Relaxed surfaces of MoP (P-6m2)

Miller indices refer to the conventional cell with roughly a = 3.2 Å, c = 3.2 Å. A slab's termination, or an adsorbate's site, needn't be the most stable one. Unless it was free, the lattice is the bulk crystal's, which may come from another functional.

A (10-11) slab (4 Mo and 4 P atoms), relaxed in RPBE with the first 4 atoms held:
8
Lattice="3.2562 0 0 1.6281 4.2704 0 0 0 21.286" pbc="T T F"
P 1.628 4.237 5.99
Mo 1.628 1.743 6.521
P 3.256 2.446 8.158
Mo 0 0 8.511
P 1.628 0.597 10.271
Mo 3.256 2.407 10.64
Mo 1.628 0.621 12.58
P 1.628 3.068 12.638

A (10-11) slab with H added as an adsorbate (1 H, 12 Mo and 12 P atoms), relaxed in RPBE with the first 12 atoms held:
25
Lattice="4.8843 4.2704 0 -4.8843 4.2704 0 0 0 21.286" pbc="T T F"
P -1.628 4.237 5.99
P 1.628 4.237 5.99
P 0 8.508 5.99
Mo -1.628 1.743 6.521
Mo 1.628 1.743 6.521
Mo 0 6.014 6.521
P 0 2.446 8.158
P -1.628 6.716 8.158
P 1.628 6.716 8.158
Mo 0 0 8.511
Mo -1.628 4.27 8.511
Mo 1.628 4.27 8.511
P -3.265 4.871 10.278
P 0 4.881 10.267
P 3.265 4.871 10.278
Mo 0 2.406 10.628
Mo -1.641 6.677 10.644
Mo 1.641 6.677 10.644
Mo -3.309 4.897 12.597
Mo 0 4.862 12.575
Mo 3.309 4.897 12.597
P 0 7.272 12.592
P -1.633 3.077 12.659
P 1.632 3.077 12.659
H -0.001 1.216 13.484

A (10-11) slab with H added as an adsorbate (1 H, 12 Mo and 12 P atoms), relaxed in RPBE with the first 12 atoms held:
25
Lattice="4.8843 4.2704 0 -4.8843 4.2704 0 0 0 21.286" pbc="T T F"
P -1.628 3.069 6.157
P 1.628 3.069 6.157
Mo -3.256 4.891 6.206
Mo 0 4.891 6.206
Mo 3.256 4.891 6.206
P 0 7.34 6.157
Mo 0 2.408 8.158
Mo -1.628 6.679 8.158
Mo 1.628 6.679 8.158
P -3.256 4.854 8.511
P 0 4.854 8.511
P 3.256 4.854 8.511
Mo -1.625 4.271 10.293
Mo 1.628 4.251 10.296
Mo 4.881 4.271 10.293
P -0.018 2.441 10.622
P -1.61 6.712 10.622
P 1.628 6.703 10.612
Mo -1.647 1.726 12.269
Mo 1.628 1.729 12.281
Mo 0.019 5.997 12.269
P -1.625 4.227 12.791
P 1.628 4.221 12.79
P -0.003 8.498 12.791
H 1.628 1.755 14.001

A (10-11) slab with OH added as an adsorbate (1 H, 12 Mo, 1 O and 12 P atoms), relaxed in RPBE with the first 12 atoms held:
26
Lattice="4.8843 4.2704 0 -4.8843 4.2704 0 0 0 21.286" pbc="T T F"
P -1.628 4.237 5.99
P 1.628 4.237 5.99
P 0 8.508 5.99
Mo -1.628 1.743 6.521
Mo 1.628 1.743 6.521
Mo 0 6.014 6.521
P 0 2.446 8.158
P -1.628 6.716 8.158
P 1.628 6.716 8.158
Mo 0 0 8.511
Mo -1.628 4.27 8.511
Mo 1.628 4.27 8.511
P -3.272 4.868 10.277
P 0 4.869 10.266
P 3.272 4.868 10.278
Mo 0 2.398 10.63
Mo -1.653 6.677 10.643
Mo 1.653 6.677 10.643
P 0 7.217 12.512
P -1.669 3.08 12.6
P 1.668 3.08 12.6
Mo 0 4.811 12.582
Mo -3.313 4.886 12.639
Mo 3.314 4.886 12.64
O 0 1.002 14.076
H 0 1.938 14.363

A (10-11) slab with OH added as an adsorbate (1 H, 12 Mo, 1 O and 12 P atoms), relaxed in RPBE with the first 12 atoms held:
26
Lattice="4.8843 4.2704 0 -4.8843 4.2704 0 0 0 21.286" pbc="T T F"
P -1.628 4.237 5.99
P 1.628 4.237 5.99
P 0 8.508 5.99
Mo -1.628 1.743 6.521
Mo 1.628 1.743 6.521
Mo 0 6.014 6.521
P 0 2.446 8.158
P -1.628 6.716 8.158
P 1.628 6.716 8.158
Mo 0 0 8.511
Mo -1.628 4.27 8.511
Mo 1.628 4.27 8.511
P -3.255 4.865 10.259
P -0.005 4.864 10.253
P 3.256 4.854 10.303
Mo -0.014 2.393 10.641
Mo 1.637 6.662 10.64
Mo -1.631 6.705 10.656
P -1.636 3.049 12.522
P 1.58 3.055 12.568
Mo -3.195 4.874 12.563
Mo -0.051 4.874 12.555
P 0.047 7.322 12.566
Mo 3.244 4.85 12.827
O 3.401 5.074 14.749
H 3.009 5.82 15.229

A (10-11) slab with C added as an adsorbate (1 C, 12 Mo and 12 P atoms), relaxed in RPBE with the first 12 atoms held:
25
Lattice="4.8843 4.2704 0 -4.8843 4.2704 0 0 0 21.286" pbc="T T F"
P -1.628 4.237 5.99
P 1.628 4.237 5.99
P 0 8.508 5.99
Mo -1.628 1.743 6.521
Mo 1.628 1.743 6.521
Mo 0 6.014 6.521
P 0 2.446 8.158
P -1.628 6.716 8.158
P 1.628 6.716 8.158
Mo 0 0 8.511
Mo -1.628 4.27 8.511
Mo 1.628 4.27 8.511
P -3.264 4.886 10.261
P 0 4.877 10.283
P 3.264 4.886 10.262
Mo 0 2.4 10.619
Mo -1.638 6.689 10.658
Mo 1.638 6.689 10.658
Mo -3.137 4.81 12.603
Mo 0 4.809 12.599
Mo 3.137 4.811 12.603
P -1.589 2.965 12.672
P 1.589 2.965 12.672
P 0 7.204 12.665
C 0 0.353 13.516

A (10-11) slab with C added as an adsorbate (1 C, 12 Mo and 12 P atoms), relaxed in RPBE with the first 12 atoms held:
25
Lattice="4.8843 4.2704 0 -4.8843 4.2704 0 0 0 21.286" pbc="T T F"
P -1.628 4.237 5.99
P 1.628 4.237 5.99
P 0 8.508 5.99
Mo -1.628 1.743 6.521
Mo 1.628 1.743 6.521
Mo 0 6.014 6.521
P 0 2.446 8.158
P -1.628 6.716 8.158
P 1.628 6.716 8.158
Mo 0 0 8.511
Mo -1.628 4.27 8.511
Mo 1.628 4.27 8.511
P -3.256 4.891 10.297
P -0.002 4.891 10.276
P 3.258 4.891 10.276
Mo 1.628 6.693 10.621
Mo 0.002 2.423 10.67
Mo -1.63 6.694 10.67
P 1.628 2.924 12.612
Mo -3.256 4.667 12.607
Mo 0.142 5.01 12.593
Mo 3.115 5.01 12.593
C 1.628 6.635 12.835
P -1.366 3.097 12.924
P -0.261 7.367 12.923
